Tetragonal Rb4Li4Te3Se from first principles

This crystal was modelled from RbLiTe (P4/nmm; itself a constructed crystal) by replacing 25% of the Te by Se in an ordered pattern.

Method
The geometry is from HSE06 (our DFT code, 420 eV cutoff) under symmetry constraints. Values from r2SCAN (our DFT code) and the machine-learned potential PET-OMat-S follow a separate relaxation.

Computing times, on virtual CPUs of a shared Intel Xeon server
Method | k-points | One run
HSE06 (our DFT code) | 4×4×4 | 2.6 min on 4 CPUs
r2SCAN (our DFT code) | 4×4×4 | 1.7 min on 1 CPU
SCAN (VASP) | 4×4×4 | not given
mBEEF (VASP) | 4×4×4 | not given
M08-HX (VASP) | 2×2×2 | not given
PET-OMat-S | n/a | under 1 s on 1 CPU
One run is the wall time to compute the 12-atom cell from scratch, at fixed geometry with those k-points, plus any analysis of its bands, orbitals and charges, which differs between methods.

Spin-orbit coupling is left out of the properties listed below, though the crystal holds Te.

Properties
Property | Method and value
Band gap (eV) | HSE06 gives 3.05, r2SCAN gives 2.81
Formation energy (eV/atom) | HSE06 gives −1.212, r2SCAN gives −1.282, PET-OMat-S gives −1.096
Volume per atom (Å³) | HSE06 gives 31.08, r2SCAN gives 31.17, PET-OMat-S gives 31.64
Bulk modulus (GPa) | PET-OMat-S gives 18
Harmonic-mean electron mass (m_e) | r2SCAN gives 0.270
Shear modulus (GPa) | PET-OMat-S gives 11

In HSE06 the gap is nearly direct in this ordered cell. M08-HX typically makes a semiconductor's gap 2.1 eV too wide. The hybrid M08-HX in the program VASP disagrees on the band gap, giving 4.67 eV.

Stability
At 0 K, HSE06 finds no imaginary vibration at the zone centre. Its HSE06 energy of mixing from RbLiTe and RbLiSe in the P4/nmm structure is +8 meV/atom.

Structure
The crystal is tetragonal (I4mm). Its primitive cell in extended XYZ format, in Å:
12
Lattice="-4.8708 4.8708 0 -4.8708 -4.8708 0 4.8708 0 7.8613" pbc="T T T"
Li 4.757 0 7.817
Li 0.114 0 7.817
Li 2.435 -2.322 7.817
Li 2.435 2.322 7.817
Rb -7.306 0 2.654
Rb -2.435 0 2.657
Rb 0 2.435 5.257
Rb 0 -2.435 5.257
Se 2.435 0 6.494
Te -2.435 0 6.382
Te -4.871 -2.435 1.459
Te -4.871 2.435 1.459